Relaxed surfaces of CdZnAgGaS4 (I-4)

Miller indices refer to the conventional cell with roughly a = 5.7 Å, c = 10.7 Å. A slab's termination, or an adsorbate's site, needn't be the most stable one. Unless it was free, the lattice is the bulk crystal's, which may come from another functional.

A (001) slab with CdS6Zn beyond the crystal's formula (AgCd2GaS10Zn2), relaxed in r2SCAN+rVV10:
16
Lattice="5.6925 0 0 0 5.6925 0 0 0 27.6875" pbc="T T F"
S 0.012 2.684 8.74
S 1.327 1.514 9.837
S 4.387 3.849 9.839
Zn 2.857 2.681 11.147
Cd 0.009 5.529 11.185
S 4.068 1.238 12.523
S 1.646 4.128 12.52
Ag 0.009 2.686 13.842
Ga 2.856 5.53 13.843
S 1.452 1.048 15.162
S 4.256 4.318 15.165
Cd 2.856 2.68 16.499
Zn 0.009 5.53 16.539
S 4.533 1.364 17.85
S 1.176 3.997 17.845
S 0.007 2.684 18.946

A (001) slab with AgCd2GaS4 beyond the crystal's formula (Ag2Cd3Ga2S8Zn), relaxed in r2SCAN+rVV10:
16
Lattice="5.6925 0 0 0 5.6925 0 0 0 25.0601" pbc="T T F"
Cd 0 0 8.306
S 3.88 1.482 8.463
S 1.812 4.211 8.463
Ag 0 2.846 9.701
Ga 2.846 0 9.865
S 1.422 1.239 11.171
S 4.271 4.454 11.171
Zn 0 0 12.53
Cd 2.846 2.846 12.53
S 4.454 1.422 13.889
S 1.239 4.271 13.889
Ga 0 2.846 15.195
Ag 2.846 0 15.359
S 1.482 1.812 16.597
S 4.211 3.88 16.597
Cd 0 0 16.754

A (001) slab with AgGaS6 beyond the crystal's formula (Ag2CdGa2S10Zn), relaxed in r2SCAN+rVV10:
16
Lattice="5.6925 0 0 0 5.6925 0 0 0 27.7626" pbc="T T F"
S 1.16 1.794 9.076
S 1.287 3.833 9.681
S 4.854 1.515 9.76
Ag 2.666 0.183 10.897
Ga 5.661 2.963 11.354
S 4.198 4.299 12.442
S 1.373 1.668 12.634
Zn 2.863 2.964 13.832
Cd 5.594 0.097 13.991
S 1.664 4.415 15.195
S 4.018 1.596 15.326
Ag 0.136 2.906 16.51
Ga 2.723 0.194 16.606
S 1.051 1.045 17.973
S 0.05 4.892 18.306
S 3.778 5.34 18.538

A (001) slab with AgGaS4Zn2 beyond the crystal's formula (Ag2CdGa2S8Zn3), relaxed in r2SCAN+rVV10:
16
Lattice="5.6925 0 0 0 5.6925 0 0 0 25.0601" pbc="T T F"
Zn 0 0 8.397
S 4.348 1.652 8.448
S 1.345 4.04 8.448
Ag 2.846 0 9.734
Ga 0 2.846 9.865
S 1.405 1.594 11.171
S 4.287 4.099 11.171
Cd 0 0 12.53
Zn 2.846 2.846 12.53
S 4.099 1.405 13.889
S 1.594 4.287 13.889
Ga 2.846 0 15.195
Ag 0 2.846 15.326
S 1.652 1.345 16.612
S 4.04 4.348 16.612
Zn 0 0 16.663

A (001) slab with AgGaS4 beyond the crystal's formula (Ag3Cd2Ga3S12Zn2), relaxed in r2SCAN+rVV10:
22
Lattice="5.6925 0 0 0 5.6925 0 0 0 27.6875" pbc="T T F"
S 5.002 0.812 7.265
S 0.691 4.88 7.265
Ag 2.846 0 8.508
Ga 0 2.846 8.513
S 1.483 1.709 9.83
S 4.21 3.983 9.83
Cd 0 0 11.013
Zn 2.846 2.846 11.311
S 4.122 1.35 12.524
S 1.571 4.343 12.524
Ga 2.846 0 13.844
Ag 0 2.846 13.844
S 1.496 1.275 15.163
S 4.196 4.417 15.163
Zn 0 0 16.377
Cd 2.846 2.846 16.675
S 4.555 1.364 17.857
S 1.137 4.329 17.857
Ag 2.846 0 19.18
Ga 0 2.846 19.174
S 2.034 2.156 20.423
S 3.658 3.537 20.423

A (001) slab with CdS4Zn beyond the crystal's formula (Ag2Cd3Ga2S12Zn3), relaxed in r2SCAN+rVV10:
22
Lattice="5.6925 0 0 0 5.6925 0 0 0 27.7626" pbc="T T F"
S 2.033 0.69 7.294
S 3.659 5.003 7.294
Zn 0 0 8.549
Cd 2.846 2.846 8.502
S 4.51 1.492 9.885
S 1.183 4.2 9.885
Ag 2.846 0 11.13
Ga 0 2.846 11.253
S 1.419 1.602 12.524
S 4.274 4.091 12.524
Cd 0 0 13.881
Zn 2.846 2.846 13.881
S 4.091 1.419 15.238
S 1.602 4.274 15.238
Ga 2.846 0 16.51
Ag 0 2.846 16.632
S 1.492 1.183 17.878
S 4.2 4.51 17.878
Zn 0 0 19.213
Cd 2.846 2.846 19.26
S 5.003 2.033 20.469
S 0.69 3.659 20.469
